Relaxed point defects in Ga3NO3 (Imm2)

Each is one defect in a periodic cell, named by the atoms that it adds and removes. Nearby atoms may have rearranged, and its site needn't be the most stable one. Unless it was free, the lattice is the bulk crystal's, which may come from another functional.

One interstitial N atom (Ga36N13O36, charge -1), loosely relaxed in r2SCAN+rVV10:
85
Lattice="-5.8398 0 8.2741 -5.8398 0 -8.2741 -2.9199 -8.8486 -4.137" pbc="T T T"
Ga -8.761 -8.822 -11.258
Ga -7.377 -5.858 -10.4
N -8.759 -7.244 -10.263
Ga -8.758 -7.274 -8.36
O -7.292 -5.743 -8.426
O -7.353 -2.891 -8.264
O -10.139 -8.831 -8.23
O -7.376 -8.837 -8.238
Ga -5.914 -5.902 -7.129
N -8.755 -6.835 -6.538
O -8.76 -4.104 -6.349
Ga -13.067 -8.834 -6.22
Ga -4.455 -8.821 -6.229
Ga -4.473 -2.96 -6.227
Ga -7.213 -2.898 -6.247
N -11.66 -7.497 -6.121
N -5.86 -7.485 -6.13
N -5.865 -4.319 -6.123
N -5.828 -1.552 -6.121
O -8.765 -8.042 -5.771
Ga -8.763 -5.62 -5.198
O -4.425 -8.814 -4.164
Ga -11.638 -7.384 -4.205
Ga -5.888 -7.371 -4.214
Ga -5.853 -4.405 -4.206
O -4.445 -2.953 -4.181
O -10.277 -2.932 -4.154
O -7.256 -2.944 -4.168
Ga -5.841 -1.474 -4.204
O -13.087 -8.839 -4.149
O -10.294 -5.853 -4.068
O -4.46 -5.899 -4.129
O -7.234 -5.849 -4.073
Ga -8.758 -8.832 -3.007
Ga -8.76 -2.953 -2.982
Ga -2.917 -2.929 -3.026
O -11.686 -7.249 -2.168
O -5.834 -7.24 -2.173
O -11.665 -4.488 -2.2
O -5.853 -4.539 -2.2
O -5.846 -1.548 -2.225
Ga -10.144 -5.887 -2.08
Ga -7.377 -5.894 -2.083
Ga -4.302 -5.866 -2.13
Ga -7.419 -0.107 -2.103
Ga -4.262 -0.091 -2.109
N -8.761 -7.265 -1.981
N -8.759 -4.517 -1.966
N -2.922 -4.49 -2.042
N -8.804 -1.403 -1.955
N -2.877 -1.385 -1.983
Ga -11.684 -8.839 -1.099
Ga -5.83 -8.805 -1.091
Ga -5.841 -3.013 -1.082
Ga -11.674 -2.933 -1.108
Ga -8.757 -7.358 -0.066
O -4.387 -5.749 -0.149
Ga -2.919 -4.374 -0.114
O -10.15 -8.842 0.028
O -7.365 -8.837 0.036
O -10.155 -5.897 -0.001
O -7.362 -5.901 0.004
Ga -8.759 -4.44 -0.048
O -10.158 -2.95 0.041
O -7.377 -2.964 0.047
O -4.304 -2.904 0.011
Ga -8.786 -1.474 -0.027
Ga -2.886 -1.435 -0.049
O -7.461 -0.059 0.119
O -4.226 -0.038 0.104
Ga -5.763 -5.911 1.152
O -8.758 -7.474 1.963
O -8.761 -4.318 1.972
Ga -7.211 -2.951 2.042
Ga -4.462 -2.891 2.014
O -8.781 -1.605 2.003
O -2.891 -1.514 1.983
N -5.815 -4.318 2.145
N -5.847 -1.558 2.154
Ga -8.76 -5.898 3.042
O -7.218 -5.897 4.148
Ga -5.826 -4.403 4.059
O -7.218 -2.938 4.11
Ga -5.831 -1.468 4.066
O -5.837 -1.348 6.091

One interstitial N atom (Ga36N13O36, charge -3), loosely relaxed in r2SCAN+rVV10:
85
Lattice="-5.8398 0 8.2741 -5.8398 0 -8.2741 -2.9199 -8.8486 -4.137" pbc="T T T"
Ga -8.759 -8.822 -11.203
Ga -7.337 -5.807 -10.395
N -8.701 -7.23 -10.181
Ga -8.813 -7.359 -8.252
O -10.174 -8.847 -8.223
Ga -8.776 -4.457 -8.213
O -7.426 -2.895 -8.179
N -7.958 -5.949 -7.338
Ga -6.002 -5.87 -7.131
Ga -4.502 -2.965 -6.196
Ga -7.26 -2.925 -6.17
O -8.85 -7.851 -6.056
N -11.726 -7.518 -6.122
N -5.826 -7.486 -6.097
N -5.858 -4.307 -6.059
O -8.86 -4.006 -6.111
N -5.863 -1.557 -6.068
Ga -8.667 -5.936 -5.511
Ga -11.535 -4.495 -4.399
O -10.215 -5.952 -4.268
Ga -11.624 -7.384 -4.214
Ga -5.856 -7.372 -4.19
Ga -5.869 -4.423 -4.169
O -10.282 -2.832 -4.204
O -4.439 -8.82 -4.101
O -7.243 -5.905 -4.119
O -4.44 -5.9 -4.064
O -4.454 -2.963 -4.107
O -7.249 -2.938 -4.082
Ga -5.845 -1.5 -4.15
O -4.451 -0.032 -4.08
Ga -8.808 -8.828 -2.992
Ga -8.829 -2.977 -2.995
Ga -2.923 -2.947 -2.955
O -11.594 -4.374 -2.609
O -11.674 -7.308 -2.203
O -5.868 -7.251 -2.175
O -5.882 -4.556 -2.172
O -5.867 -1.508 -2.163
Ga -7.477 -5.908 -2.147
Ga -7.434 -0.093 -2.058
Ga -4.315 -0.013 -2.05
Ga -1.544 -0.014 -2.058
N -8.844 -7.262 -1.978
Ga -4.302 -5.892 -2.048
N -8.816 -1.42 -1.957
Ga -10.196 -0.048 -2.039
Ga -10.282 -5.848 -1.93
N -8.834 -4.527 -1.94
N -2.915 -4.504 -1.9
N -2.941 -1.375 -1.946
Ga -5.869 -8.793 -1.065
Ga -5.87 -3.013 -1.059
Ga -11.753 -3.267 -1.031
O -12.012 -5.208 -0.634
Ga -8.743 -7.401 -0.056
O -4.505 -5.919 -0.093
O -7.36 -5.923 -0.044
Ga -8.759 -4.483 -0.002
O -4.338 -2.94 0.04
Ga -8.839 -1.513 -0.04
Ga -2.911 -1.452 -0.031
O -10.176 -0.024 0.027
O -7.398 -8.84 0.055
O -10.177 -2.995 0.071
O -7.413 -2.976 0.056
O -7.453 -0.087 0.053
O -4.309 -0.015 0.053
O -9.949 -5.987 0.23
Ga -5.897 -5.938 1.146
O -8.748 -7.548 2.041
O -8.761 -4.318 2.025
Ga -4.492 -2.83 2.036
O -8.818 -1.602 1.988
O -2.937 -1.451 1.974
N -5.87 -4.296 2.052
Ga -7.263 -2.937 2.08
N -5.905 -1.538 2.178
Ga -8.781 -5.932 3.048
Ga -8.776 -0.015 3.06
O -7.237 -5.931 4.145
O -7.325 -2.9 4.075
Ga -5.904 -1.524 4.133
O -7.256 -0.009 4.189
O -5.885 -1.423 6.141

One interstitial N atom (Ga36N13O36, charge +2, atomic moments summing to 0.8 μB), loosely relaxed in r2SCAN+rVV10:
85
Lattice="-5.8398 0 8.2741 -5.8398 0 -8.2741 -2.9199 -8.8486 -4.137" pbc="T T T"
N -9.364 -8.097 -10.479
N -8.637 -7.268 -10.042
O -7.373 -5.879 -8.274
O -7.347 -2.94 -8.252
O -10.104 -8.792 -8.172
O -7.415 -8.794 -8.232
Ga -8.754 -7.265 -8.034
Ga -5.856 -0.585 -7.596
Ga -5.818 -5.913 -7.112
Ga -13.031 -8.845 -6.28
O -8.763 -4.317 -6.291
O -8.759 -7.452 -6.161
Ga -7.233 -2.987 -6.198
Ga -4.429 -3.018 -6.19
N -11.677 -7.463 -6.1
N -5.855 -7.482 -6.119
N -5.844 -4.353 -6.101
N -5.813 -1.647 -6.111
Ga -8.766 -5.848 -5.137
Ga -11.681 -7.371 -4.188
Ga -5.84 -7.369 -4.204
Ga -5.869 -4.396 -4.191
Ga -5.844 -1.453 -4.183
O -10.309 -8.844 -4.113
O -7.217 -8.843 -4.119
O -10.313 -5.892 -4.068
O -7.214 -5.877 -4.069
O -4.471 -2.957 -4.134
O -10.286 -2.949 -4.148
O -7.233 -2.917 -4.148
O -4.436 -5.922 -4.019
Ga -8.761 -8.847 -2.969
Ga -2.927 -2.979 -3.014
Ga -8.761 -2.944 -2.982
O -11.658 -4.522 -2.174
Ga -1.586 -0.028 -2.165
O -11.736 -7.254 -2.146
O -5.813 -7.184 -2.145
Ga -10.129 -5.907 -2.074
Ga -7.42 -5.891 -2.08
Ga -13.109 -5.786 -2.056
O -5.9 -4.437 -2.147
O -5.847 -1.328 -2.141
Ga -4.302 -0.019 -2.052
N -8.768 -7.276 -1.973
Ga -4.477 -5.681 -2.008
N -2.924 -4.577 -1.96
N -8.778 -4.512 -1.968
N -8.756 -1.383 -1.974
N -2.96 -1.419 -2.015
Ga -7.395 -0.009 -2.039
Ga -5.77 -8.825 -1.094
Ga -11.652 -2.974 -1.128
Ga -5.871 -2.88 -1.049
O -1.573 -0.089 -0.172
Ga -8.75 -7.37 -0.058
Ga -8.732 -1.484 -0.059
Ga -2.973 -1.489 -0.09
O -7.34 -8.844 0.011
O -10.156 -5.898 -0.009
O -7.37 -5.895 -0.01
O -4.314 -5.896 -0.009
Ga -8.763 -4.437 -0.05
Ga -2.906 -4.396 -0.029
O -4.311 -2.963 0.036
O -10.134 -0.023 -0.049
O -10.17 -2.928 0.051
O -7.387 -2.95 0.06
Ga -5.876 -5.894 1.176
O -8.762 -7.495 1.963
O -8.759 -4.341 1.989
O -8.777 -1.595 1.986
O -2.881 -1.568 1.959
Ga -7.219 -2.948 2.06
Ga -4.46 -2.935 2.058
N -5.838 -4.322 2.159
N -5.839 -1.579 2.153
Ga -8.767 -5.933 3.067
Ga -8.782 -0.012 3.052
Ga -5.829 -4.416 4.06
O -7.223 -2.968 4.141
Ga -5.82 -1.477 4.064
O -7.253 -5.923 4.225
O -7.232 -0.01 4.152
O -5.835 -1.369 6.112

One interstitial N atom (Ga36N13O36, charge -2, atomic moments summing to 0.9 μB), loosely relaxed in r2SCAN+rVV10:
85
Lattice="-5.8398 0 8.2741 -5.8398 0 -8.2741 -2.9199 -8.8486 -4.137" pbc="T T T"
Ga -8.766 -8.834 -11.215
Ga -7.335 -5.83 -10.385
N -8.701 -7.239 -10.204
O -6.516 -5.109 -8.755
Ga -8.821 -7.376 -8.291
O -10.177 -8.847 -8.222
Ga -8.752 -4.451 -8.234
O -7.461 -2.838 -8.155
N -7.902 -5.992 -7.372
Ga -5.897 -5.882 -7.11
Ga -7.235 -8.839 -6.206
Ga -4.5 -2.96 -6.203
Ga -7.263 -2.917 -6.172
O -8.855 -7.749 -6.102
N -11.733 -7.512 -6.117
N -5.806 -7.488 -6.098
N -5.853 -4.306 -6.055
O -8.857 -4.06 -6.118
N -5.861 -1.558 -6.07
Ga -8.635 -5.9 -5.456
Ga -11.654 -7.392 -4.211
Ga -5.84 -7.373 -4.191
O -10.219 -5.946 -4.219
Ga -5.858 -4.414 -4.166
O -10.308 -2.878 -4.17
Ga -5.843 -1.495 -4.153
O -4.445 -8.818 -4.105
O -7.22 -5.906 -4.113
O -4.435 -5.897 -4.062
O -4.451 -2.955 -4.111
O -7.241 -2.928 -4.092
O -4.459 -0.021 -4.086
Ga -8.811 -2.967 -2.995
Ga -2.931 -2.948 -2.949
O -11.538 -4.489 -2.459
O -11.654 -7.28 -2.186
O -5.842 -7.254 -2.164
Ga -10.119 -5.903 -2.159
O -5.852 -4.546 -2.164
O -5.869 -1.455 -2.152
Ga -7.395 -5.913 -2.108
Ga -7.433 -0.07 -2.062
Ga -10.199 -0.045 -2.054
Ga -1.548 -0.034 -2.055
N -8.762 -7.295 -1.992
Ga -4.29 -5.888 -2.046
N -8.753 -4.532 -1.977
N -8.814 -1.409 -1.959
N -2.956 -1.372 -1.954
N -2.922 -4.507 -1.916
Ga -5.882 -8.805 -1.056
Ga -5.868 -2.993 -1.059
Ga -11.786 -3.22 -1.004
Ga -8.78 -7.394 -0.065
O -4.477 -5.926 -0.061
O -10.065 -5.965 0.047
O -7.391 -5.927 -0.02
Ga -8.791 -4.476 -0.05
Ga -8.829 -1.512 -0.043
Ga -2.945 -1.444 -0.03
O -7.44 -0.072 0.039
O -10.175 -0.016 0.019
O -4.316 -0.007 0.029
O -10.188 -2.999 0.057
O -7.415 -2.976 0.052
O -4.345 -2.944 0.051
Ga -5.876 -0.01 1.139
Ga -5.898 -5.93 1.156
O -8.768 -7.519 2.002
O -8.779 -4.34 1.991
Ga -4.501 -2.869 2.047
O -8.812 -1.605 1.989
O -2.963 -1.472 1.994
N -5.873 -4.316 2.102
Ga -7.266 -2.959 2.067
N -5.909 -1.563 2.181
Ga -8.775 -5.926 3.056
Ga -8.777 -0.004 3.054
Ga -5.759 -4.458 3.962
O -7.284 -2.963 4.111
Ga -5.897 -1.521 4.127
O -7.233 -5.92 4.157
O -7.256 -0.021 4.186
O -4.495 -0.005 4.199
O -5.898 -1.438 6.156

One interstitial Ga atom (Ga37N12O36, charge +3), loosely relaxed in r2SCAN+rVV10:
85
Lattice="-5.8398 0 8.2741 -5.8398 0 -8.2741 -2.9199 -8.8486 -4.137" pbc="T T T"
N -8.755 -7.264 -10.257
Ga -7.409 -5.834 -10.293
Ga -8.762 -7.362 -8.364
O -10.155 -8.845 -8.251
O -7.397 -8.844 -8.211
O -7.357 -5.87 -8.186
O -7.392 -2.903 -8.237
Ga -5.637 -5.947 -7.253
Ga -5.913 -0.007 -7.088
O -8.762 -4.218 -6.362
O -8.545 -7.268 -6.297
Ga -4.489 -2.99 -6.234
Ga -7.263 -2.84 -6.241
N -5.837 -7.423 -6.116
N -5.994 -4.429 -6.098
N -5.824 -1.594 -6.117
N -11.54 -7.504 -6.027
Ga -7.604 -5.61 -5.86
Ga -9.864 -7.136 -5.083
O -10.19 -8.796 -4.18
O -7.229 -8.82 -4.171
Ga -5.809 -7.376 -4.166
O -4.451 -2.961 -4.174
Ga -5.798 -1.489 -4.216
O -4.464 -8.837 -4.15
O -7.166 -5.897 -4.064
O -4.463 -5.876 -4.079
Ga -5.808 -4.38 -4.104
O -10.332 -2.984 -4.145
O -7.233 -2.932 -4.142
Ga -12.06 -7.41 -4.02
O -10.49 -5.906 -3.957
Ga -8.809 -3.061 -3.037
Ga -2.925 -2.949 -2.979
Ga -7.557 -0.358 -2.28
O -5.885 -1.337 -2.175
O -11.744 -7.3 -2.1
O -5.835 -7.251 -2.149
Ga -10.135 -5.927 -2.075
Ga -7.391 -5.919 -2.098
Ga -4.309 -5.894 -2.068
O -11.716 -4.547 -2.124
O -5.841 -4.513 -2.124
Ga -10.223 -0.058 -2.065
Ga -4.267 -0.013 -2.092
Ga -1.551 -0.01 -2.086
N -8.75 -7.308 -1.993
N -8.755 -4.56 -1.97
N -2.954 -4.504 -1.954
N -2.937 -1.375 -1.985
N -8.933 -1.505 -1.949
Ga -5.873 -8.826 -1.107
Ga -11.714 -2.958 -1.077
Ga -5.856 -2.942 -1.063
Ga -8.705 -7.412 -0.081
O -10.047 -5.93 -0.054
Ga -8.709 -4.434 -0.073
Ga -2.976 -4.358 -0.069
Ga -2.949 -1.454 -0.063
O -7.352 -5.931 0.003
O -4.293 -5.916 0.022
O -7.396 -2.925 0.044
Ga -8.83 -1.54 -0.029
O -10.229 -0.074 -0.015
O -10.146 -8.842 0.056
O -10.192 -3.009 0.068
O -4.348 -2.911 0.052
Ga -5.843 -5.903 1.136
Ga -5.775 -0.053 1.203
O -8.719 -7.497 1.992
O -8.835 -4.322 1.961
O -8.769 -1.576 1.953
O -2.947 -1.538 1.972
Ga -7.238 -2.956 2.061
Ga -4.498 -2.985 2.073
N -5.889 -4.36 2.166
N -5.848 -1.601 2.191
Ga -8.824 -5.891 3.043
Ga -8.761 -0.034 3.085
Ga -5.901 -4.416 4.089
O -7.264 -2.963 4.129
Ga -5.863 -1.507 4.097
O -7.335 -5.885 4.193
O -4.426 -0.008 4.222
O -5.887 -1.381 6.109

One interstitial Ga atom (Ga37N12O36, charge +1), loosely relaxed in r2SCAN+rVV10:
85
Lattice="-5.8398 0 8.2741 -5.8398 0 -8.2741 -2.9199 -8.8486 -4.137" pbc="T T T"
Ga -8.788 -8.835 -11.265
Ga -7.401 -5.892 -10.319
N -8.772 -7.284 -10.241
Ga -8.771 -7.449 -8.36
O -7.354 -2.856 -8.304
O -7.42 -5.907 -8.216
Ga -5.783 -5.953 -7.205
O -8.817 -7.915 -6.473
O -8.744 -3.897 -6.468
Ga -7.244 -2.734 -6.306
Ga -13.069 -8.845 -6.226
Ga -4.486 -2.995 -6.236
N -5.853 -7.463 -6.118
N -11.502 -7.402 -6.068
N -6.049 -4.414 -6.081
N -5.786 -1.573 -6.134
Ga -9.758 -6.473 -5.586
Ga -7.792 -5.334 -5.589
O -7.254 -8.808 -4.177
O -4.446 -8.818 -4.167
Ga -5.815 -7.37 -4.181
O -10.323 -2.961 -4.153
O -7.243 -2.98 -4.177
O -4.423 -2.98 -4.193
Ga -5.837 -1.513 -4.208
O -7.281 -0.096 -4.165
Ga -11.812 -7.44 -4.075
O -4.41 -5.891 -4.083
Ga -5.732 -4.383 -4.082
O -4.44 -0.081 -4.134
O -10.549 -5.962 -3.931
O -7.007 -5.845 -3.943
Ga -8.775 -8.843 -3.007
Ga -8.786 -2.981 -3.024
Ga -2.918 -2.96 -2.973
O -5.868 -1.541 -2.215
Ga -7.402 -0.233 -2.166
O -11.74 -7.312 -2.078
O -5.828 -7.239 -2.129
Ga -10.15 -5.91 -2.076
Ga -7.398 -5.901 -2.083
Ga -4.305 -5.914 -2.052
O -11.72 -4.529 -2.121
O -5.81 -4.547 -2.083
Ga -4.287 -0.045 -2.117
Ga -1.546 -0.002 -2.087
N -8.769 -7.284 -1.989
N -8.776 -4.525 -1.988
N -2.939 -4.525 -1.964
N -8.844 -1.418 -1.967
N -2.922 -1.377 -1.998
Ga -5.876 -8.8 -1.097
Ga -5.872 -2.989 -1.057
Ga -11.686 -2.928 -1.113
Ga -8.77 -7.399 -0.083
Ga -8.779 -4.421 -0.082
Ga -2.945 -4.351 -0.083
Ga -2.967 -1.426 -0.081
O -10.133 -5.91 -0.023
O -7.414 -5.903 -0.017
O -4.357 -2.886 0.012
Ga -8.776 -1.495 -0.04
O -10.19 -0.016 -0.036
O -7.41 -0.019 -0.013
O -7.368 -8.821 0.072
O -4.294 -5.903 0.069
O -10.182 -2.978 0.058
O -7.407 -2.969 0.057
Ga -5.93 -5.855 1.086
O -2.952 -1.425 1.916
O -8.711 -7.482 1.968
O -8.834 -4.336 1.963
Ga -4.51 -2.891 2.023
O -8.772 -1.616 1.964
Ga -7.24 -2.947 2.061
N -5.859 -4.334 2.166
N -5.875 -1.552 2.17
Ga -8.773 -5.907 3.056
Ga -8.756 -0.057 3.065
Ga -5.896 -4.428 4.102
O -7.251 -2.959 4.129
Ga -5.845 -1.486 4.087
O -7.295 -5.92 4.197
O -7.226 -0.003 4.187
O -5.846 -1.35 6.093

One interstitial Ga atom (Ga37N12O36, charge +2, atomic moments summing to 0.9 μB), loosely relaxed in r2SCAN+rVV10:
85
Lattice="-5.8398 0 8.2741 -5.8398 0 -8.2741 -2.9199 -8.8486 -4.137" pbc="T T T"
Ga -7.408 -5.904 -10.343
N -8.778 -7.284 -10.236
Ga -8.778 -7.442 -8.353
O -7.407 -5.905 -8.169
O -7.376 -2.902 -8.246
Ga -5.683 -5.907 -7.274
Ga -5.852 -0.01 -7.111
O -8.782 -7.657 -6.393
O -8.773 -4.154 -6.392
Ga -4.474 -8.836 -6.221
Ga -4.471 -2.976 -6.219
Ga -7.241 -2.888 -6.235
N -11.582 -7.385 -6.093
N -5.972 -7.379 -6.093
N -5.972 -4.432 -6.093
N -5.827 -1.599 -6.124
Ga -9.984 -5.922 -5.77
Ga -7.564 -5.89 -5.761
O -7.224 -8.841 -4.158
O -4.442 -8.833 -4.167
O -10.334 -2.952 -4.154
O -7.223 -2.968 -4.158
O -4.441 -2.977 -4.167
Ga -5.855 -1.504 -4.2
Ga -11.776 -7.419 -4.116
Ga -5.781 -7.412 -4.114
O -4.423 -5.904 -4.082
Ga -5.78 -4.395 -4.112
O -7.254 -0.055 -4.105
O -4.458 -0.058 -4.108
O -10.517 -5.907 -3.976
O -7.037 -5.903 -3.972
Ga -8.779 -2.956 -3.025
Ga -2.929 -2.953 -2.973
O -5.855 -1.433 -2.171
O -11.733 -7.286 -2.103
O -5.821 -7.267 -2.1
Ga -10.136 -5.904 -2.115
Ga -7.416 -5.905 -2.113
Ga -4.305 -5.905 -2.073
O -11.731 -4.524 -2.104
O -5.82 -4.542 -2.099
Ga -7.394 -0.087 -2.095
Ga -4.323 -0.069 -2.096
Ga -10.155 -0.002 -2.083
N -8.776 -7.295 -2.014
N -8.775 -4.515 -2.015
N -2.938 -4.526 -1.96
N -8.803 -1.386 -1.973
N -2.911 -1.363 -1.987
Ga -5.852 -8.846 -1.069
Ga -5.851 -2.964 -1.068
Ga -11.7 -2.924 -1.083
Ga -8.776 -7.425 -0.117
O -10.088 -5.905 -0.073
O -7.467 -5.904 -0.071
Ga -8.777 -4.385 -0.117
Ga -2.936 -4.367 -0.078
Ga -2.937 -1.457 -0.063
O -4.333 -2.909 0.034
Ga -8.778 -1.479 -0.047
O -10.186 -0.001 -0.029
O -7.417 -0.009 -0.018
O -10.176 -8.839 0.059
O -7.378 -8.833 0.063
O -4.307 -5.905 0.115
O -10.176 -2.971 0.06
O -7.378 -2.976 0.062
Ga -6.036 -5.903 1.01
Ga -5.861 -0.006 1.112
O -8.775 -7.483 1.961
O -8.775 -4.327 1.961
Ga -4.472 -2.882 2.046
O -8.776 -1.603 1.965
O -2.934 -1.529 1.966
Ga -7.233 -2.958 2.054
N -5.742 -4.424 2.181
N -5.88 -1.576 2.163
Ga -8.776 -5.905 3.061
Ga -8.781 -0.037 3.055
O -7.264 -2.961 4.108
Ga -5.857 -1.481 4.089
O -7.289 -5.904 4.195
Ga -5.93 -4.393 4.157
O -5.857 -1.358 6.101

O in place of one N atom (Ga36N11O37, charge +1), loosely relaxed in r2SCAN+rVV10:
84
Lattice="-5.8398 0 8.2741 -5.8398 0 -8.2741 -2.9199 -8.8486 -4.137" pbc="T T T"
Ga -7.33 -5.853 -10.351
O -8.759 -7.302 -10.253
O -10.127 -8.818 -8.257
O -7.393 -8.822 -8.253
Ga -8.758 -7.367 -8.265
O -7.385 -5.938 -8.312
O -7.371 -2.957 -8.24
Ga -5.838 -0.06 -7.162
Ga -5.835 -5.906 -7.121
O -8.76 -7.48 -6.273
O -8.761 -4.331 -6.312
Ga -13.06 -8.844 -6.234
Ga -7.225 -2.951 -6.222
Ga -4.46 -2.953 -6.225
N -11.68 -7.471 -6.114
N -5.843 -7.476 -6.113
N -5.844 -4.327 -6.118
N -5.841 -1.568 -6.099
Ga -8.76 -5.893 -5.203
Ga -11.673 -7.375 -4.199
Ga -5.843 -7.378 -4.197
Ga -5.844 -4.416 -4.2
Ga -5.843 -1.488 -4.182
O -13.077 -8.83 -4.131
O -10.297 -8.844 -4.134
O -4.442 -8.837 -4.132
O -10.296 -5.899 -4.089
O -7.221 -5.898 -4.09
O -4.435 -5.913 -4.07
O -10.288 -2.951 -4.148
O -4.452 -2.954 -4.138
O -7.232 -2.945 -4.145
Ga -2.916 -2.966 -2.983
Ga -8.763 -2.946 -2.979
O -11.726 -7.257 -2.155
O -5.792 -7.256 -2.157
O -11.672 -4.519 -2.161
O -5.848 -4.516 -2.161
O -5.841 -1.356 -2.164
Ga -10.133 -5.894 -2.085
Ga -7.394 -5.892 -2.087
Ga -4.349 -5.851 -2.075
Ga -7.389 0 -2.081
Ga -4.297 -0.007 -2.078
Ga -1.547 -0.002 -2.099
N -8.761 -7.276 -1.978
N -2.919 -4.568 -1.976
N -8.763 -4.517 -1.973
N -8.764 -1.37 -1.975
N -2.92 -1.389 -1.976
Ga -11.67 -2.937 -1.083
Ga -5.849 -2.935 -1.078
Ga -8.758 -7.366 -0.06
Ga -8.76 -4.428 -0.058
Ga -2.918 -4.427 -0.053
Ga -8.755 -1.467 -0.056
Ga -2.924 -1.471 -0.057
O -10.155 -5.899 -0.01
O -7.365 -5.899 -0.013
O -4.293 -5.941 -0.043
O -4.307 -2.963 0.03
O -10.149 -2.939 0.044
O -7.374 -2.945 0.041
O -4.302 0 0.004
Ga -5.841 -5.907 1.148
Ga -5.841 -0.004 1.16
O -8.762 -7.481 1.97
O -8.761 -4.32 1.974
Ga -7.219 -2.954 2.048
Ga -4.468 -2.952 2.046
O -8.765 -1.582 1.977
O -2.918 -1.586 1.97
N -5.839 -4.336 2.154
N -5.843 -1.579 2.16
Ga -8.756 -5.901 3.049
Ga -8.756 -0.005 3.054
Ga -2.922 -0.004 3.052
Ga -5.831 -4.417 4.071
O -7.228 -2.963 4.135
Ga -5.838 -1.484 4.077
O -7.243 -5.915 4.206
O -7.23 -0.001 4.173
O -4.448 0.001 4.17
O -5.841 -1.359 6.111

O in place of one Ga atom (Ga35N12O37, charge +1), loosely relaxed in r2SCAN+rVV10:
84
Lattice="-5.8398 0 8.2741 -5.8398 0 -8.2741 -2.9199 -8.8486 -4.137" pbc="T T T"
Ga -7.402 -5.883 -10.374
N -8.783 -7.244 -10.253
Ga -8.744 -7.385 -8.292
O -7.393 -5.871 -8.314
O -7.446 -2.872 -8.295
Ga -5.914 -5.93 -7.174
Ga -5.81 -0.002 -7.074
O -8.819 -7.378 -6.349
O -8.783 -4.289 -6.321
N -5.861 -7.716 -6.18
Ga -7.255 -2.958 -6.211
Ga -4.481 -2.969 -6.237
N -11.633 -7.476 -6.107
N -5.872 -4.381 -6.138
N -5.862 -1.609 -6.115
Ga -8.801 -5.904 -5.254
O -4.48 -0.005 -4.36
Ga -11.665 -7.38 -4.194
O -4.526 -5.981 -4.159
Ga -5.892 -4.444 -4.206
O -7.256 -2.996 -4.17
O -4.473 -2.984 -4.178
Ga -5.824 -1.47 -4.152
Ga -5.936 -7.442 -4.108
O -10.302 -5.876 -4.088
O -7.245 -5.949 -4.123
O -10.309 -2.947 -4.118
O -7.222 -0.003 -4.096
Ga -8.752 -2.951 -2.982
Ga -2.993 -2.923 -3.037
O -3.717 -0.001 -2.304
O -11.667 -7.248 -2.185
O -5.864 -4.564 -2.185
O -5.898 -1.476 -2.211
O -5.851 -7.254 -2.107
Ga -10.156 -5.902 -2.087
Ga -7.394 -5.907 -2.069
Ga -4.335 -5.894 -2.074
O -11.696 -4.536 -2.145
Ga -10.043 -0.002 -2.103
N -8.783 -7.275 -1.951
N -8.775 -4.53 -1.959
N -2.952 -4.471 -2
N -8.713 -1.377 -1.97
N -2.94 -1.138 -2.046
Ga -7.224 -0.003 -2.039
Ga -11.688 -2.976 -1.056
Ga -5.881 -2.95 -1.117
Ga -2.973 -4.41 -0.069
Ga -8.745 -1.473 -0.058
Ga -8.766 -7.372 -0.041
O -10.179 -5.937 0.031
O -7.39 -5.905 0.019
O -4.338 -5.857 -0.033
Ga -8.766 -4.44 -0.037
O -10.156 -2.965 0.041
O -7.382 -2.976 0.05
O -4.325 -2.904 0.015
Ga -3.015 -1.411 0.026
O -10.143 -0.002 -0.001
O -7.352 -0.002 0.015
O -1.536 -0.002 0.016
O -4.253 -0.003 0.198
Ga -5.832 -5.902 1.155
Ga -5.835 -0.002 1.178
O -8.726 -7.464 2.005
O -8.776 -4.316 1.991
Ga -7.234 -2.95 2.049
O -8.746 -1.606 1.952
O -2.93 -1.599 2.029
Ga -4.474 -2.944 2.068
N -5.855 -4.323 2.178
N -5.861 -1.578 2.186
Ga -8.716 -0.002 3
Ga -8.768 -5.876 3.08
Ga -2.91 -0.002 3.085
Ga -5.846 -4.413 4.101
Ga -5.845 -1.48 4.096
O -7.237 -5.887 4.178
O -7.258 -2.916 4.168
O -7.228 -0.001 4.226
O -4.461 -0.002 4.196
O -5.805 -1.388 6.142
Ga -7.131 -0.001 6.333
